Relaxed structures from a DFT study of interstitial O at the asymmetric 35.4° grain boundary (1 -4 1)/(-11 -4 5) (Σ27) in bcc Mo

They can include metastable forms and reference structures, such as a clean host or a free molecule. Learned potentials proposed many of the starting structures, and made any amorphous part.

The boundary with its guests taken out again (Mo248), relaxed in r2SCAN:
248
Lattice="10.4499 0 0.0044 0.475 12.0915 0.0009 -4.8648 2.2353 31.1721" pbc="T T T"
Mo 3.089 3.48 0.309
Mo 8.317 3.476 0.317
Mo 4.983 7.496 0.417
Mo 10.207 7.497 0.422
Mo 1.664 11.53 0.386
Mo 6.888 11.53 0.388
Mo 0.241 2.357 1.068
Mo 5.469 2.353 1.068
Mo 2.137 6.392 1.147
Mo 7.355 6.387 1.138
Mo 4.035 10.396 1.167
Mo 9.261 10.399 1.181
Mo 2.61 1.227 1.799
Mo 7.832 1.23 1.817
Mo 4.495 5.278 1.831
Mo 9.726 5.279 1.815
Mo 1.169 9.287 1.909
Mo 6.407 9.282 1.927
Mo 1.651 4.162 2.503
Mo 6.884 4.16 2.522
Mo 0.233 12.2 2.588
Mo 5.463 12.195 2.6
Mo 3.547 8.171 2.658
Mo 8.77 8.163 2.682
Mo 4.057 3.03 3.225
Mo 9.259 3.036 3.244
Mo 0.679 7.081 3.392
Mo 5.896 7.051 3.397
Mo 2.601 11.068 3.364
Mo 7.837 11.069 3.374
Mo 1.223 1.895 3.994
Mo 6.463 1.903 4.027
Mo 8.278 5.982 4.123
Mo 3 6.01 4.191
Mo -0.243 9.927 4.178
Mo 5.004 9.937 4.156
Mo 3.572 0.796 4.747
Mo 0.138 4.848 4.707
Mo 5.369 4.822 4.737
Mo 8.803 0.804 4.765
Mo 2.079 8.831 4.905
Mo 7.329 8.753 4.952
Mo 2.663 3.754 5.273
Mo 7.849 3.855 5.393
Mo 1.204 11.801 5.536
Mo 6.447 11.763 5.544
Mo 4.418 7.677 5.699
Mo 9.81 7.573 5.819
Mo -0.086 2.604 6.092
Mo 5.148 2.568 6.122
Mo 3.45 10.493 6.247
Mo 8.693 10.446 6.269
Mo 6.518 6.261 6.431
Mo 2.51 2.21 7.143
Mo 7.75 2.175 7.122
Mo 1.25 5.08 7.053
Mo 6.018 9.742 7.339
Mo 0.816 9.773 7.366
Mo 3.946 5.224 7.494
Mo 2.373 7.535 7.501
Mo -0.49 12.274 7.534
Mo 4.739 12.259 7.523
Mo 8.928 5.091 7.624
Mo 7.855 7.769 7.783
Mo -0.095 2.926 8.526
Mo 5.123 2.953 8.502
Mo 1.834 12.571 8.567
Mo 7.045 12.565 8.57
Mo 4.743 7.953 8.791
Mo -0.393 8.002 8.928
Mo 3.268 10.273 8.852
Mo 8.511 10.356 8.91
Mo 6.219 5.704 9.159
Mo 0.909 5.736 9.383
Mo 2.316 3.429 9.542
Mo 7.542 3.399 9.537
Mo -1.51 1.086 9.894
Mo 3.709 1.084 9.868
Mo 0.443 10.822 10.047
Mo 5.647 10.807 10.018
Mo 1.877 8.521 10.22
Mo 7.078 8.535 10.226
Mo 3.327 6.249 10.398
Mo 8.522 6.246 10.426
Mo -0.555 3.956 10.809
Mo 4.683 3.965 10.768
Mo 0.889 1.585 11.068
Mo 6.103 1.583 11.053
Mo 2.795 11.356 11.283
Mo 8.014 11.362 11.298
Mo -0.98 9.047 11.501
Mo 4.242 9.032 11.473
Mo 0.442 6.775 11.739
Mo 5.66 6.762 11.673
Mo 1.849 4.446 12.01
Mo 7.063 4.451 11.981
Mo 3.263 2.137 12.265
Mo 8.484 2.132 12.277
Mo -0.052 11.881 12.527
Mo 5.168 11.878 12.508
Mo 1.392 9.578 12.748
Mo 6.602 9.572 12.734
Mo 2.812 7.272 12.956
Mo 8.022 7.269 12.953
Mo -1.006 4.983 13.232
Mo 4.221 4.985 13.208
Mo 0.413 2.654 13.492
Mo 5.635 2.656 13.483
Mo 2.326 12.419 13.747
Mo 7.546 12.421 13.746
Mo -1.47 10.093 13.985
Mo 3.753 10.093 13.975
Mo -0.043 7.796 14.226
Mo 5.176 7.791 14.209
Mo 6.593 5.498 14.449
Mo 1.373 5.491 14.469
Mo 2.794 3.18 14.72
Mo 8.014 3.183 14.716
Mo -0.526 12.945 14.977
Mo 4.695 12.944 14.967
Mo 0.91 10.623 15.232
Mo 6.129 10.621 15.216
Mo 2.327 8.313 15.472
Mo 7.553 8.313 15.466
Mo -1.48 6.015 15.708
Mo 3.746 6.016 15.702
Mo 5.164 3.705 15.942
Mo -0.056 3.708 15.958
Mo 1.378 1.385 16.207
Mo 6.599 1.384 16.198
Mo -1.941 11.146 16.458
Mo 3.279 11.148 16.454
Mo -0.52 8.831 16.725
Mo 4.7 8.837 16.705
Mo 6.116 6.533 16.948
Mo 0.897 6.537 16.965
Mo 2.32 4.236 17.199
Mo 7.544 4.235 17.189
Mo -1.473 1.907 17.428
Mo 3.748 1.91 17.427
Mo 0.438 11.672 17.691
Mo 5.661 11.675 17.682
Mo 7.079 9.345 17.942
Mo 1.852 9.343 17.966
Mo -1.949 7.059 18.221
Mo 3.261 7.057 18.218
Mo -0.529 4.756 18.44
Mo 4.681 4.75 18.426
Mo 6.125 2.448 18.648
Mo 0.905 2.45 18.666
Mo -2.411 12.196 18.897
Mo 2.811 12.192 18.909
Mo -0.99 9.878 19.193
Mo 4.224 9.883 19.164
Mo 5.632 7.554 19.435
Mo 0.413 7.567 19.501
Mo 1.832 5.296 19.701
Mo 7.053 5.282 19.673
Mo -1.941 2.966 19.876
Mo 3.279 2.973 19.892
Mo -0.03 12.745 20.121
Mo 5.184 12.744 20.106
Mo 1.39 10.364 20.406
Mo 6.628 10.373 20.365
Mo -2.448 8.082 20.748
Mo 2.747 8.08 20.776
Mo -1.005 5.794 20.948
Mo 4.196 5.808 20.954
Mo 5.63 3.507 21.127
Mo 0.427 3.522 21.156
Mo 2.364 13.244 21.306
Mo 7.584 13.243 21.28
Mo -1.469 10.929 21.637
Mo 3.757 10.9 21.632
Mo 5.164 8.592 21.791
Mo -0.146 8.625 22.015
Mo 6.466 6.327 22.246
Mo -2.438 3.973 22.265
Mo 2.805 4.056 22.322
Mo 1.33 6.375 22.383
Mo -0.972 1.764 22.604
Mo 4.239 1.758 22.607
Mo 6.168 11.402 22.648
Mo 0.95 11.375 22.672
Mo -1.782 6.56 23.391
Mo -2.855 9.238 23.55
Mo 6.563 2.055 23.64
Mo 1.335 2.07 23.651
Mo 3.7 6.793 23.673
Mo 2.128 9.105 23.68
Mo 0.055 4.587 23.835
Mo 5.257 4.556 23.808
Mo 3.563 12.118 24.031
Mo 4.823 9.248 24.121
Mo -1.677 12.154 24.052
Mo -0.444 8.067 24.743
Mo 2.623 3.835 24.927
Mo -2.619 3.882 24.905
Mo 6.16 11.724 25.082
Mo 0.925 11.76 25.052
Mo -3.736 6.756 25.355
Mo 1.655 6.652 25.475
Mo 4.869 2.527 25.638
Mo -0.373 2.566 25.63
Mo -1.776 10.473 25.781
Mo 3.41 10.575 25.901
Mo -1.256 5.576 26.222
Mo 3.995 5.498 26.269
Mo 0.705 9.507 26.437
Mo -2.729 13.525 26.41
Mo 2.501 13.532 26.427
Mo 5.935 9.481 26.467
Mo 1.07 4.392 27.018
Mo 6.316 4.401 26.996
Mo 3.074 8.318 26.983
Mo -2.205 8.346 27.051
Mo -0.389 12.426 27.148
Mo 4.85 12.434 27.18
Mo -1.764 3.26 27.8
Mo 3.473 3.261 27.81
Mo 5.394 7.248 27.783
Mo 0.177 7.277 27.777
Mo -3.186 11.293 27.93
Mo 2.016 11.299 27.949
Mo -2.696 6.165 28.492
Mo 2.526 6.158 28.516
Mo 0.61 2.134 28.574
Mo 5.84 2.128 28.586
Mo -0.81 10.169 28.652
Mo 4.422 10.166 28.671
Mo -0.333 5.047 29.247
Mo 4.904 5.041 29.265
Mo 1.578 9.051 29.343
Mo -3.653 9.049 29.359
Mo -1.759 13.098 29.357
Mo 3.464 13.101 29.375
Mo -3.188 3.929 29.993
Mo 2.039 3.933 30.008
Mo -1.282 7.941 30.036
Mo 3.936 7.937 30.027
Mo 0.604 11.975 30.106
Mo 5.833 11.972 30.107
Mo -0.814 2.798 30.786
Mo 4.409 2.798 30.788
Mo -4.134 6.831 30.752
Mo 1.091 6.832 30.757
Mo 2.984 10.848 30.865
Mo -2.243 10.853 30.857
